Relaxed structures: P3121 Se(10-10) on P4mm BaTiO3(110)

4 cells of Se(10-10) on 4 of BaTiO3(110), with [1-21-3] along [1-11]; the film is strained by +4.9% and −0.2% in the plane and −3.0% along its normal. The learned potential PET-MAD placed the film on the substrate, for up to three pairs of terminations. DFT then relaxed up to 6 Å on each side of the interface, with the rest of the substrate held and the rest of the film rigid, and the same atoms of each slab alone.

The strained slab of P3121 Se(10-10) alone (Se72), relaxed in r2SCAN+rVV10:
72
Lattice="4.0379 5.6231 0 -12.1137 5.6231 0 0 0 33.6" pbc="T T F"
Se 0.955 2.96 6.939
Se -5.103 5.772 6.938
Se -0.055 7.177 6.938
Se -6.111 9.99 6.938
Se -0.391 1.175 7.731
Se -6.447 3.987 7.731
Se -1.401 5.392 7.732
Se -7.456 8.204 7.731
Se -2.451 2.124 8.579
Se -8.507 4.936 8.58
Se -3.461 6.342 8.58
Se -9.516 9.152 8.58
Se -4.643 3.818 10.562
Se 0.405 5.223 10.562
Se -10.7 6.629 10.562
Se -5.652 8.035 10.562
Se -0.913 3.385 11.371
Se -6.97 6.197 11.371
Se -1.923 7.603 11.37
Se -7.979 10.415 11.371
Se -2.964 4.333 12.212
Se 2.083 5.738 12.212
Se -9.021 7.144 12.212
Se -3.973 8.55 12.212
Se 0.911 3.142 14.166
Se -5.146 5.954 14.166
Se -0.099 7.359 14.166
Se -6.155 10.171 14.166
Se -0.427 1.306 14.97
Se -6.484 4.117 14.97
Se -1.436 5.523 14.97
Se -7.493 8.335 14.97
Se -2.459 2.224 15.835
Se 2.588 3.63 15.835
Se -8.516 5.036 15.835
Se -3.469 6.441 15.835
Se -4.641 3.845 17.789
Se 0.406 5.251 17.789
Se -10.698 6.657 17.789
Se -5.651 8.062 17.789
Se -0.932 3.414 18.592
Se -6.989 6.226 18.592
Se -1.941 7.632 18.592
Se -7.998 10.443 18.592
Se -2.964 4.333 19.457
Se 2.083 5.738 19.457
Se -9.021 7.144 19.457
Se -3.973 8.55 19.457
Se 0.911 3.142 21.411
Se -5.146 5.954 21.411
Se -0.099 7.359 21.411
Se -6.155 10.171 21.411
Se -0.427 1.306 22.215
Se -6.484 4.117 22.215
Se -1.436 5.523 22.215
Se -7.493 8.335 22.215
Se -2.469 2.226 23.054
Se 2.578 3.631 23.054
Se -8.526 5.037 23.054
Se -3.479 6.443 23.054
Se -4.689 3.932 25.125
Se 0.358 5.338 25.125
Se -10.746 6.743 25.125
Se -5.699 8.149 25.125
Se -0.947 3.53 26.031
Se -7.004 6.342 26.031
Se -1.956 7.748 26.031
Se -8.013 10.559 26.031
Se -3.009 4.405 26.771
Se 2.039 5.81 26.771
Se -9.065 7.216 26.771
Se -4.018 8.622 26.771
